Relaxed structures from a DFT study of these cases:
- dicarbonyl(methylcyclopentadienyl)(nitrosyl)molybdenum adsorbed on a full inhibitor layer of (dimethylamino)trimethylsilane (bound by SiMe3(NMe2) + H* → SiC3H9* + C2H7N; 2.7 per nm²) on amorphous Al2O3 with 7.2 OH per nm²
- the reaction O-H* + Mo(MeCp)(CO)2(NO) → O-Mo(CO)2(NO)* + MeCpH (Mo(MeCp)(CO)2(NO) = dicarbonyl(methylcyclopentadienyl)(nitrosyl)molybdenum) at a full inhibitor layer of (dimethylamino)trimethylsilane (bound by SiMe3(NMe2) + H* → SiC3H9* + C2H7N; 2.7 per nm²) on amorphous Al2O3 with 7.2 OH per nm²
- the reaction Mo(MeCp)(CO)2(NO) → Mo(MeCp)(CO)(NO)* + CO (Mo(MeCp)(CO)2(NO) = dicarbonyl(methylcyclopentadienyl)(nitrosyl)molybdenum) at a full inhibitor layer of (dimethylamino)trimethylsilane (bound by SiMe3(NMe2) + H* → SiC3H9* + C2H7N; 2.7 per nm²) on amorphous Al2O3 with 7.2 OH per nm²
- the reaction O-[C3H9Si]* + Mo(MeCp)(CO)2(NO) → O-Mo(CO)2(NO)* + [C3H9Si]MeCp (Mo(MeCp)(CO)2(NO) = dicarbonyl(methylcyclopentadienyl)(nitrosyl)molybdenum) at a full inhibitor layer of (dimethylamino)trimethylsilane (bound by SiMe3(NMe2) + H* → SiC3H9* + C2H7N; 2.7 per nm²) on amorphous Al2O3 with 7.2 OH per nm²
- dicarbonyl(methylcyclopentadienyl)(nitrosyl)molybdenum adsorbed on a full inhibitor layer of (dimethylamino)trimethylsilane (bound by SiMe3(NMe2) + H* → SiC3H9* + C2H7N; 2.7 per nm²), less one molecule per cell, on amorphous Al2O3 with 7.2 OH per nm²
- the reaction Mo(MeCp)(CO)2(NO) → Mo(MeCp)(CO)(NO)* + CO (Mo(MeCp)(CO)2(NO) = dicarbonyl(methylcyclopentadienyl)(nitrosyl)molybdenum) at a full inhibitor layer of (dimethylamino)trimethylsilane (bound by SiMe3(NMe2) + H* → SiC3H9* + C2H7N; 2.7 per nm²), less one molecule per cell, on amorphous Al2O3 with 7.2 OH per nm²
- the reaction O-H* + Mo(MeCp)(CO)2(NO) → O-Mo(CO)2(NO)* + MeCpH (Mo(MeCp)(CO)2(NO) = dicarbonyl(methylcyclopentadienyl)(nitrosyl)molybdenum) at a full inhibitor layer of (dimethylamino)trimethylsilane (bound by SiMe3(NMe2) + H* → SiC3H9* + C2H7N; 2.7 per nm²), less one molecule per cell, on amorphous Al2O3 with 7.2 OH per nm²
- the reaction O-[C3H9Si]* + Mo(MeCp)(CO)2(NO) → O-Mo(CO)2(NO)* + [C3H9Si]MeCp (Mo(MeCp)(CO)2(NO) = dicarbonyl(methylcyclopentadienyl)(nitrosyl)molybdenum) at a full inhibitor layer of (dimethylamino)trimethylsilane (bound by SiMe3(NMe2) + H* → SiC3H9* + C2H7N; 2.7 per nm²), less one molecule per cell, on amorphous Al2O3 with 7.2 OH per nm²

They can include metastable forms and reference structures, such as a clean host or a free molecule. Learned potentials proposed many of the starting structures, and made any amorphous part.

A slab (Al36C17H45MoNO64Si3), relaxed in r2SCAN+rVV10 with the first 52 atoms held:
167
Lattice="10.3634 0 0 -0.0736 10.699 0 0 0 32.5" pbc="T T F"
H 0.559 4.656 6
H 9.607 0.713 6.199
H 5.632 10.403 6.731
O 0.467 5.129 6.829
O 9.748 10.666 6.761
H 9.216 6.821 7.071
O 5.081 10.394 7.52
H 5.85 3.325 7.611
H 1.074 0.032 7.696
O 8.667 6.339 7.703
O 9.895 2.857 7.856
O 7.309 9.059 7.923
O 7.394 1.112 8.008
O 5.21 2.731 8.013
O 2.407 3.369 8.13
Al 9.449 4.684 8.081
Al 1.776 5.05 8.104
O 2.843 6.349 8.106
Al 8.641 10.293 8.097
O 1.708 0.529 8.281
Al 1.059 2.227 8.485
Al 5.694 1.061 8.626
O 7.882 4.029 8.639
O 9.609 8.793 8.656
Al 8.473 2.212 8.85
Al 5.698 9.097 8.78
Al 8.071 7.672 8.858
O 3.776 9.044 9.201
Al 3.864 3.176 9.336
O 0.419 4.942 9.326
O 9.387 0.712 9.424
Al 3.141 7.388 9.432
O 4.031 1.361 9.509
O 6.329 7.542 9.528
Al 2.936 10.63 9.5
O 5.972 10.427 9.972
Al 6.879 4.149 10.114
O 0.801 2.328 10.245
O 5.134 4.168 10.174
Al 10.305 8.272 10.16
O 1.593 7.613 10.329
O 9.011 7.104 10.36
O 7.605 2.534 10.503
O 2.728 4.054 10.619
Al 0.226 0.58 10.739
O 4.096 6.629 10.674
Al 0.954 4.024 10.781
O 1.936 10.629 10.955
O 7.274 5.504 11.122
Al 5.875 6.843 11.183
O 9.971 9.604 11.252
Al 4.009 4.947 11.604
Al 5.879 10.119 11.64
Al 8.889 5.926 11.7
O 10.064 4.555 11.951
Al 8.003 1.814 12.093
Al 1.999 7.282 12.085
O 9.724 1.306 12.206
O 6.374 8.455 12.192
O 4.383 10.54 12.503
O 6.872 0.547 12.59
O 2.474 5.65 12.563
O 5.24 5.969 12.612
O 0.294 7.456 12.682
Al 2.548 10.395 12.698
O 4.488 3.602 12.813
Al 10.096 9.153 12.901
O 2.757 8.529 13.081
O 7.596 3.113 13.175
O 2.297 1.442 13.302
O 8.631 5.947 13.503
O 0.891 10.238 13.535
Al 0.372 1.225 13.723
Al 3.5 2.552 13.799
Al 6.009 3.341 13.816
Al 9.707 4.358 13.822
Al 7.081 8.528 13.868
Al 5.363 0.238 14.035
O 8.829 8.629 13.969
Al 2.263 5.397 14.3
Al 5.152 6.15 14.313
O 0.21 2.892 14.353
Al 9.969 7.062 14.445
O 5.05 1.91 14.502
O 0.559 5.529 14.533
H 1.615 3.343 14.847
O 2.575 3.714 14.806
O 6.508 7.157 14.782
O 6.611 9.992 14.807
O 6.042 4.73 14.928
O 3.515 6.544 14.857
O 3.845 10.015 14.906
O 9.427 0.843 14.957
Al 2.865 8.324 14.958
Al 7.653 5.642 15.09
O 1.019 8.031 15.214
O 8.647 4.178 15.333
Al 8.022 10.683 15.707
Al 9.227 2.53 15.757
H 3.793 10.24 15.846
O 8.869 6.77 15.936
H 0.946 8.082 16.177
O 7.608 1.636 16.284
H 8.565 7.604 16.34
O 3.048 8.401 16.718
H 6.973 1.929 16.947
O 8.436 9.525 16.921
H 0.757 5.599 16.992
O 10.158 2.626 17.206
H 6.175 7.577 17.235
H 5.412 10.38 17.345
H 2.167 4.665 17.53
H 0.598 0.616 17.611
H 1.236 9.684 17.575
H 5.07 6.251 17.665
C 1.196 5.066 17.838
H 3.953 0.253 18.036
C 5.419 7.248 17.952
Si 3.99 8.455 18.036
H 8.371 5.086 18.144
C 4.675 10.205 18.137
C 0.572 10.353 18.126
O 5.675 2.678 18.224
Si 0.045 3.701 18.395
Si 9.22 9.667 18.366
H 9.852 7.266 18.517
H 1.372 5.787 18.639
C 8.771 4.439 18.929
H 5.899 7.153 18.931
H 8.291 1.128 19.078
H 8.039 3.652 19.12
C 9.305 7.976 19.141
H 5.185 10.414 19.079
H 1.031 10.534 19.103
H 8.308 7.56 19.304
N 5.557 2.594 19.394
C 8.348 0.12 19.497
H 1.832 2.451 19.561
C 3.029 8.067 19.592
H 2.078 8.598 19.647
H 2.821 6.997 19.654
H 7.255 10.466 19.668
H 8.86 5.039 19.838
C 0.858 2.853 19.854
H 9.812 8.017 20.11
H 0.253 2.037 20.253
H 8.841 0.199 20.47
H 3.117 0.465 20.524
H 3.614 8.324 20.479
H 1.021 3.579 20.656
Mo 5.317 2.453 21.182
C 4.97 4.395 21.318
C 3.679 0.774 21.393
O 4.745 5.519 21.409
H 5.352 10.069 21.397
C 7.225 2.767 21.598
C 4.901 0.2 21.846
O 8.324 2.884 21.917
H 2.45 2.441 22.212
C 3.332 1.824 22.279
C 5.313 0.887 23.021
H 7.311 0.146 23.26
C 4.347 1.896 23.282
C 6.499 0.552 23.863
H 4.373 2.587 24.112
H 6.872 1.427 24.395
H 6.152 10.498 24.606

A slab (Al36C17H45MoNO64Si3), relaxed in r2SCAN+rVV10 with the first 52 atoms held:
167
Lattice="10.3634 0 0 -0.0736 10.699 0 0 0 32.5" pbc="T T F"
H 0.559 4.656 6
H 9.607 0.713 6.199
H 5.632 10.403 6.731
O 0.467 5.129 6.829
O 9.748 10.666 6.761
H 9.216 6.821 7.071
O 5.081 10.394 7.52
H 5.85 3.325 7.611
H 1.074 0.032 7.696
O 8.667 6.339 7.703
O 9.895 2.857 7.856
O 7.309 9.059 7.923
O 7.394 1.112 8.008
O 5.21 2.731 8.013
O 2.407 3.369 8.13
Al 9.449 4.684 8.081
Al 1.776 5.05 8.104
O 2.843 6.349 8.106
Al 8.641 10.293 8.097
O 1.708 0.529 8.281
Al 1.059 2.227 8.485
Al 5.694 1.061 8.626
O 7.882 4.029 8.639
O 9.609 8.793 8.656
Al 8.473 2.212 8.85
Al 5.698 9.097 8.78
Al 8.071 7.672 8.858
O 3.776 9.044 9.201
Al 3.864 3.176 9.336
O 0.419 4.942 9.326
O 9.387 0.712 9.424
Al 3.141 7.388 9.432
O 4.031 1.361 9.509
O 6.329 7.542 9.528
Al 2.936 10.63 9.5
O 5.972 10.427 9.972
Al 6.879 4.149 10.114
O 0.801 2.328 10.245
O 5.134 4.168 10.174
Al 10.305 8.272 10.16
O 1.593 7.613 10.329
O 9.011 7.104 10.36
O 7.605 2.534 10.503
O 2.728 4.054 10.619
Al 0.226 0.58 10.739
O 4.096 6.629 10.674
Al 0.954 4.024 10.781
O 1.936 10.629 10.955
O 7.274 5.504 11.122
Al 5.875 6.843 11.183
O 9.971 9.604 11.252
Al 4.009 4.947 11.604
Al 5.879 10.118 11.639
Al 8.889 5.926 11.699
O 10.066 4.558 11.952
Al 8.003 1.813 12.093
Al 2.001 7.283 12.086
O 9.723 1.305 12.205
O 6.374 8.454 12.19
O 4.383 10.541 12.498
O 6.871 0.547 12.59
O 2.475 5.651 12.566
O 5.24 5.969 12.612
O 0.296 7.456 12.686
Al 2.549 10.395 12.7
O 4.485 3.603 12.813
Al 10.096 9.153 12.902
O 2.759 8.53 13.083
O 7.592 3.113 13.173
O 2.295 1.443 13.302
O 8.633 5.949 13.503
O 0.892 10.238 13.534
Al 0.37 1.224 13.722
Al 3.498 2.552 13.801
Al 6.006 3.344 13.813
Al 9.711 4.362 13.823
Al 7.081 8.527 13.865
Al 5.362 0.241 14.031
O 8.828 8.63 13.969
O 0.204 2.891 14.349
Al 2.265 5.401 14.303
Al 5.15 6.152 14.314
Al 9.971 7.063 14.449
O 5.051 1.912 14.5
O 0.561 5.53 14.541
O 2.575 3.715 14.809
O 6.508 7.156 14.78
O 6.606 9.988 14.802
H 1.619 3.345 14.856
O 6.041 4.731 14.926
O 3.514 6.549 14.862
O 3.839 10.028 14.899
O 9.423 0.837 14.954
Al 2.866 8.331 14.962
Al 7.652 5.642 15.086
O 1.02 8.034 15.218
O 8.644 4.178 15.33
Al 9.218 2.526 15.744
Al 8.015 10.678 15.703
H 3.785 10.256 15.838
O 8.867 6.77 15.937
H 0.942 8.104 16.179
O 7.598 1.634 16.27
H 8.56 7.605 16.337
O 3.053 8.428 16.72
H 6.909 1.951 16.864
O 8.423 9.518 16.918
H 0.893 5.525 17.046
O 10.154 2.609 17.189
H 6.156 7.571 17.206
H 5.453 10.418 17.33
H 0.571 0.61 17.603
H 1.213 9.682 17.584
H 2.232 4.53 17.654
H 5.045 6.275 17.703
C 1.264 4.972 17.914
H 3.987 0.301 18.008
O 5.533 2.862 17.994
H 8.462 5.178 18.024
C 5.415 7.276 17.952
Si 4.003 8.507 18.034
C 4.707 10.251 18.115
C 0.547 10.354 18.13
Si 0.02 3.663 18.397
Si 9.207 9.645 18.364
H 9.909 7.258 18.5
H 1.429 5.683 18.725
C 8.756 4.493 18.822
H 7.956 3.759 18.945
H 5.923 7.205 18.919
H 8.128 1.031 19.092
C 9.326 7.945 19.118
H 1.013 10.546 19.101
H 5.202 10.456 19.066
N 5.401 2.888 19.166
H 8.337 7.501 19.255
C 8.296 0.04 19.524
H 2.68 7.133 19.607
C 3.054 8.158 19.601
H 1.657 2.356 19.717
H 8.829 5.078 19.742
H 2.21 8.831 19.744
H 7.25 10.299 19.754
C 0.655 2.749 19.903
H 9.815 7.996 20.096
H 0.02 1.897 20.155
H 8.836 0.171 20.467
H 3.714 8.269 20.467
H 0.713 3.407 20.774
C 3.728 4.199 20.925
C 4 1.414 21.015
H 8.281 2.674 21.005
Mo 5.253 2.942 20.971
O 2.886 4.98 20.982
O 3.303 0.503 21.101
H 7.341 5.135 21.557
C 7.491 2.907 21.702
C 6.994 4.21 21.992
H 6.916 0.906 22.502
C 6.765 1.974 22.484
H 5.116 6.06 22.927
C 5.966 4.09 22.968
C 5.819 2.71 23.265
C 5.229 5.219 23.61
H 4.237 4.912 23.941
H 5.118 2.294 23.973
H 5.78 5.571 24.486

A slab (Al36C9H38O61Si3), relaxed in r2SCAN+rVV10 with the first 52 atoms held:
147
Lattice="10.3634 0 0 -0.0736 10.699 0 0 0 27.5" pbc="T T F"
H 0.559 4.656 6
H 9.607 0.713 6.199
H 5.632 10.403 6.731
O 0.467 5.129 6.829
O 9.748 10.666 6.761
H 9.216 6.821 7.071
O 5.081 10.394 7.52
H 5.85 3.325 7.611
H 1.074 0.032 7.696
O 8.667 6.339 7.703
O 9.895 2.857 7.856
O 7.309 9.059 7.923
O 7.394 1.112 8.008
O 5.21 2.731 8.013
O 2.407 3.369 8.13
Al 9.449 4.684 8.081
Al 1.776 5.05 8.104
O 2.843 6.349 8.106
Al 8.641 10.293 8.097
O 1.708 0.529 8.281
Al 1.059 2.227 8.485
Al 5.694 1.061 8.626
O 7.882 4.029 8.639
O 9.609 8.793 8.656
Al 8.473 2.212 8.85
Al 5.698 9.097 8.78
Al 8.071 7.672 8.858
O 3.776 9.044 9.201
Al 3.864 3.176 9.336
O 0.419 4.942 9.326
O 9.387 0.712 9.424
Al 3.141 7.388 9.432
O 4.031 1.361 9.509
O 6.329 7.542 9.528
Al 2.936 10.63 9.5
O 5.972 10.427 9.972
Al 6.879 4.149 10.114
O 0.801 2.328 10.245
O 5.134 4.168 10.174
Al 10.305 8.272 10.16
O 1.593 7.613 10.329
O 9.011 7.104 10.36
O 7.605 2.534 10.503
O 2.728 4.054 10.619
Al 0.226 0.58 10.739
O 4.096 6.629 10.674
Al 0.954 4.024 10.781
O 1.936 10.629 10.955
O 7.274 5.504 11.122
Al 5.875 6.843 11.183
O 9.971 9.604 11.252
Al 4.009 4.947 11.604
Al 5.877 10.12 11.641
Al 8.89 5.926 11.701
O 10.066 4.555 11.953
Al 8.004 1.814 12.092
Al 1.998 7.281 12.085
O 9.725 1.309 12.204
O 6.372 8.455 12.193
O 4.381 10.541 12.505
O 6.869 0.551 12.588
O 2.475 5.651 12.564
O 5.24 5.97 12.614
O 0.292 7.451 12.681
Al 2.546 10.395 12.694
O 4.492 3.6 12.807
Al 10.096 9.15 12.902
O 2.754 8.531 13.079
O 7.6 3.115 13.174
O 2.297 1.441 13.301
O 8.631 5.944 13.505
O 0.89 10.239 13.533
Al 0.373 1.226 13.72
Al 3.503 2.549 13.793
Al 6.012 3.341 13.81
Al 9.709 4.356 13.825
Al 7.08 8.524 13.871
Al 5.364 0.236 14.038
O 8.828 8.626 13.969
Al 2.263 5.398 14.301
Al 5.151 6.149 14.316
O 0.216 2.892 14.36
Al 9.969 7.059 14.449
O 5.052 1.911 14.5
O 0.56 5.528 14.537
H 1.623 3.342 14.844
O 2.581 3.713 14.8
O 6.507 7.155 14.79
O 6.616 9.991 14.801
O 9.42 0.846 14.948
O 6.044 4.726 14.926
O 3.513 6.546 14.859
O 3.87 10.003 14.914
Al 2.865 8.326 14.955
Al 7.656 5.638 15.091
O 1.016 8.037 15.206
O 8.651 4.172 15.34
Al 8.027 10.672 15.699
Al 9.237 2.526 15.763
O 8.868 6.767 15.94
H 3.845 10.159 15.871
H 0.922 8.147 16.162
O 7.602 1.629 16.281
H 8.561 7.602 16.342
O 3.051 8.437 16.711
O 8.431 9.518 16.914
H 7.02 1.881 17
H 0.756 5.602 17.096
O 10.147 2.581 17.221
H 5.827 6.925 17.195
H 2.154 4.549 17.384
H 0.658 0.472 17.587
H 4.498 5.83 17.631
H 1.222 9.514 17.641
H 5.795 9.795 17.608
C 1.255 4.976 17.84
C 5.043 6.728 17.932
Si 3.914 8.218 18.068
C 0.576 10.232 18.147
H 8.389 4.933 18.293
C 4.986 9.732 18.342
H 4.389 10.65 18.303
Si 0.118 3.612 18.432
Si 9.183 9.665 18.38
H 9.642 7.235 18.609
H 1.577 5.608 18.67
H 5.534 6.518 18.886
H 8.519 1.236 18.979
C 8.887 4.357 19.078
H 1.029 10.433 19.121
C 9.117 7.992 19.197
H 1.831 7.619 19.311
H 8.086 7.649 19.322
H 5.447 9.693 19.331
C 8.398 0.25 19.433
H 8.198 3.58 19.421
H 1.919 2.258 19.471
H 7.334 0.055 19.564
C 2.806 8.034 19.569
C 0.987 2.711 19.82
H 9.06 5.035 19.917
H 2.631 8.998 20.049
H 0.368 1.916 20.241
H 9.582 8.02 20.186
H 3.264 7.375 20.311
H 8.855 0.293 20.425
H 1.236 3.404 20.628

A slab (Al36C17H45MoNO64Si3), relaxed in r2SCAN+rVV10 with the first 52 atoms held:
167
Lattice="10.3634 0 0 -0.0736 10.699 0 0 0 32.5" pbc="T T F"
H 0.559 4.656 6
H 9.607 0.713 6.199
H 5.632 10.403 6.731
O 0.467 5.129 6.829
O 9.748 10.666 6.761
H 9.216 6.821 7.071
O 5.081 10.394 7.52
H 5.85 3.325 7.611
H 1.074 0.032 7.696
O 8.667 6.339 7.703
O 9.895 2.857 7.856
O 7.309 9.059 7.923
O 7.394 1.112 8.008
O 5.21 2.731 8.013
O 2.407 3.369 8.13
Al 9.449 4.684 8.081
Al 1.776 5.05 8.104
O 2.843 6.349 8.106
Al 8.641 10.293 8.097
O 1.708 0.529 8.281
Al 1.059 2.227 8.485
Al 5.694 1.061 8.626
O 7.882 4.029 8.639
O 9.609 8.793 8.656
Al 8.473 2.212 8.85
Al 5.698 9.097 8.78
Al 8.071 7.672 8.858
O 3.776 9.044 9.201
Al 3.864 3.176 9.336
O 0.419 4.942 9.326
O 9.387 0.712 9.424
Al 3.141 7.388 9.432
O 4.031 1.361 9.509
O 6.329 7.542 9.528
Al 2.936 10.63 9.5
O 5.972 10.427 9.972
Al 6.879 4.149 10.114
O 0.801 2.328 10.245
O 5.134 4.168 10.174
Al 10.305 8.272 10.16
O 1.593 7.613 10.329
O 9.011 7.104 10.36
O 7.605 2.534 10.503
O 2.728 4.054 10.619
Al 0.226 0.58 10.739
O 4.096 6.629 10.674
Al 0.954 4.024 10.781
O 1.936 10.629 10.955
O 7.274 5.504 11.122
Al 5.875 6.843 11.183
O 9.971 9.604 11.252
Al 4.009 4.947 11.604
Al 5.873 10.102 11.636
Al 8.885 5.929 11.718
O 10.044 4.524 11.939
Al 8.006 1.807 12.086
Al 1.998 7.29 12.069
O 9.721 1.292 12.242
O 6.365 8.452 12.23
O 2.48 5.668 12.538
O 4.377 10.554 12.492
O 6.854 0.556 12.581
O 5.243 5.963 12.617
O 0.285 7.437 12.641
Al 2.535 10.402 12.685
O 4.533 3.558 12.753
Al 10.096 9.135 12.9
O 2.727 8.558 13.06
O 7.659 3.12 13.177
O 2.309 1.419 13.294
O 8.608 5.917 13.516
O 0.853 10.24 13.592
Al 0.326 1.207 13.781
Al 3.536 2.528 13.753
Al 6.042 3.378 13.756
Al 9.615 4.322 13.802
Al 7.094 8.502 13.924
O 8.836 8.597 13.947
Al 5.417 0.223 13.997
Al 2.244 5.417 14.267
Al 5.182 6.146 14.323
O 0.213 2.87 14.423
Al 9.95 7.004 14.382
O 5.115 1.905 14.494
O 0.534 5.467 14.484
H 1.632 3.344 14.729
O 2.583 3.725 14.662
O 3.523 6.544 14.834
O 6.672 10.02 14.82
O 6.034 4.702 14.913
O 6.501 7.16 14.883
Al 2.883 8.306 14.934
O 4.021 9.879 14.897
O 9.302 0.922 15.124
O 1.054 7.938 15.148
O 8.642 4.127 15.368
Al 7.624 5.616 15.395
Al 9.354 2.596 15.844
O 8.964 6.801 15.906
H 4.121 9.947 15.861
Al 7.939 10.694 15.905
H 0.988 7.904 16.113
O 2.196 1.348 16.157
H 6.455 1.725 16.17
H 8.655 7.626 16.322
O 7.225 1.467 16.701
O 2.994 8.464 16.707
H 0.88 9.793 16.76
C 2.958 0.89 16.853
H 1.904 4.538 16.994
O 8.382 9.453 17.014
O 3.799 3.502 17.111
H 0.351 5.374 17.063
H 4.952 6.162 17.1
H 6 8.988 17.099
O 7.246 5.441 17.293
O 9.862 2.574 17.481
C 4.828 3.162 17.518
H 0.405 0.464 17.704
C 1.122 4.883 17.663
N 7.039 4.316 17.759
C 0.584 10.102 17.758
C 4.48 6.418 18.046
Si 3.891 8.174 18.028
C 5.414 9.246 17.983
H 5.203 10.318 17.963
H 3.666 5.716 18.199
H 9.956 6.848 18.2
H 1.551 5.625 18.34
Si 9.384 9.303 18.313
H 1.434 9.987 18.424
Mo 6.442 2.819 18.472
Si 0.297 3.484 18.577
H 5.23 6.26 18.824
H 6.065 9.043 18.838
H 2.279 1.992 18.932
C 9.446 7.534 18.868
H 8.425 7.16 18.987
C 1.426 2.326 19.52
H 8.762 0.593 19.553
H 8.809 4.887 19.556
C 2.983 8.475 19.643
H 3.349 4.241 19.743
H 2.002 7.992 19.664
H 4.032 1.321 19.774
H 0.85 1.44 19.799
H 9.93 7.485 19.848
C 8.892 10.259 19.826
C 9.649 4.301 19.923
H 2.841 9.533 19.877
H 6.364 0.102 20.061
C 4.954 1.795 20.072
C 6.188 1.145 20.253
H 1.796 2.779 20.44
C 5.128 3.191 20.367
H -0.033 4.993 20.428
H 8.049 9.847 20.381
H 3.58 8.044 20.453
H 9.756 10.256 20.499
C 4.067 4.22 20.56
C 7.154 2.093 20.657
C 6.499 3.36 20.704
H 9.294 3.599 20.676
H 4.505 5.212 20.654
H 8.173 1.888 20.927
H 6.95 4.297 20.998
H 3.518 4.007 21.482

A slab (Al36C16H45MoNO63Si3), relaxed in r2SCAN+rVV10 with the first 52 atoms held:
165
Lattice="10.3634 0 0 -0.0736 10.699 0 0 0 32.5" pbc="T T F"
H 0.559 4.656 6
H 9.607 0.713 6.199
H 5.632 10.403 6.731
O 0.467 5.129 6.829
O 9.748 10.666 6.761
H 9.216 6.821 7.071
O 5.081 10.394 7.52
H 5.85 3.325 7.611
H 1.074 0.032 7.696
O 8.667 6.339 7.703
O 9.895 2.857 7.856
O 7.309 9.059 7.923
O 7.394 1.112 8.008
O 5.21 2.731 8.013
O 2.407 3.369 8.13
Al 9.449 4.684 8.081
Al 1.776 5.05 8.104
O 2.843 6.349 8.106
Al 8.641 10.293 8.097
O 1.708 0.529 8.281
Al 1.059 2.227 8.485
Al 5.694 1.061 8.626
O 7.882 4.029 8.639
O 9.609 8.793 8.656
Al 8.473 2.212 8.85
Al 5.698 9.097 8.78
Al 8.071 7.672 8.858
O 3.776 9.044 9.201
Al 3.864 3.176 9.336
O 0.419 4.942 9.326
O 9.387 0.712 9.424
Al 3.141 7.388 9.432
O 4.031 1.361 9.509
O 6.329 7.542 9.528
Al 2.936 10.63 9.5
O 5.972 10.427 9.972
Al 6.879 4.149 10.114
O 0.801 2.328 10.245
O 5.134 4.168 10.174
Al 10.305 8.272 10.16
O 1.593 7.613 10.329
O 9.011 7.104 10.36
O 7.605 2.534 10.503
O 2.728 4.054 10.619
Al 0.226 0.58 10.739
O 4.096 6.629 10.674
Al 0.954 4.024 10.781
O 1.936 10.629 10.955
O 7.274 5.504 11.122
Al 5.875 6.843 11.183
O 9.971 9.604 11.252
Al 4.009 4.947 11.604
Al 5.886 10.105 11.637
Al 8.887 5.927 11.719
O 10.055 4.534 11.95
Al 8.019 1.802 12.081
Al 2.003 7.289 12.079
O 9.738 1.31 12.226
O 6.37 8.445 12.215
O 4.39 10.54 12.497
O 6.88 0.542 12.582
O 2.481 5.661 12.554
O 5.239 5.96 12.608
O 4.505 3.555 12.749
O 0.292 7.446 12.658
Al 2.543 10.399 12.706
Al 10.1 9.141 12.901
O 2.747 8.547 13.077
O 7.658 3.119 13.162
O 2.315 1.428 13.335
O 8.617 5.934 13.516
O 0.862 10.25 13.567
Al 6.038 3.386 13.707
Al 0.35 1.233 13.762
Al 3.543 2.534 13.793
Al 9.633 4.339 13.823
Al 7.093 8.49 13.898
Al 5.394 0.219 14.012
O 8.834 8.618 13.96
Al 2.25 5.41 14.285
Al 5.164 6.148 14.31
O 0.216 2.889 14.441
Al 9.948 7.017 14.406
O 5.148 1.914 14.472
O 0.543 5.489 14.512
O 2.604 3.724 14.735
H 1.649 3.347 14.802
O 3.519 6.545 14.849
O 6.65 9.995 14.818
O 6.013 4.701 14.861
O 6.485 7.161 14.859
O 3.889 10.006 14.906
O 9.333 0.915 15.021
Al 2.884 8.316 14.961
O 1.049 7.981 15.165
O 8.614 4.14 15.36
Al 7.587 5.616 15.374
Al 9.257 2.569 15.825
Al 8.015 10.654 15.795
O 8.925 6.783 15.917
H 3.829 10.212 15.851
H 6.628 1.795 15.953
H 0.948 8.018 16.127
H 1.061 10.295 16.219
H 8.654 7.607 16.356
O 7.383 1.547 16.515
O 3.072 8.432 16.727
H 0.881 5.153 16.858
H 6.145 8.598 16.924
O 8.63 9.52 16.934
O 3.557 2.137 17.058
H 2.27 4.085 17.137
O 6.965 5.434 17.22
C 0.912 10.528 17.276
H 0.709 0.878 17.355
C 4.638 2.387 17.405
O 9.815 2.609 17.451
N 6.697 4.283 17.585
C 1.457 4.622 17.621
H 4.335 5.806 17.634
H 5.588 10.136 17.599
H 0.714 7.194 17.665
C 5.651 9.057 17.78
H 1.856 10.373 17.789
Si 9.906 9.484 17.98
Si 3.99 8.253 18.051
Mo 6.348 2.699 18.273
H 1.888 5.365 18.29
C 0.029 7.713 18.332
H 9.498 7.094 18.408
Si 0.295 3.492 18.529
C 4.3 6.468 18.501
H 6.305 8.904 18.642
H 5.255 6.373 19.024
H 8.781 5.063 19.115
H 2.068 1.869 19.227
H 3.52 6.102 19.168
H 0.505 7.709 19.316
H 2.976 10.091 19.468
H 9.091 0.386 19.642
C 9.616 4.594 19.637
C 3.234 9.038 19.584
C 1.197 2.333 19.693
C 9.398 10.072 19.67
H 6.882 0.033 19.762
H 4.381 0.93 19.921
H 3.409 3.828 19.899
H 2.332 8.519 19.911
C 6.593 1.04 20.012
H 0.534 1.53 20.019
H 10.265 5.394 20.003
C 5.273 1.517 20.075
H 8.634 9.415 20.093
C 7.48 2.123 20.265
H 8.553 2.079 20.325
H 10.259 10.049 20.343
C 5.302 2.918 20.365
H 3.962 8.964 20.399
C 6.675 3.275 20.483
H 9.236 4.072 20.514
H 1.523 2.864 20.588
C 4.149 3.801 20.696
H 7.031 4.269 20.709
H 4.491 4.819 20.873
H 3.655 3.445 21.603
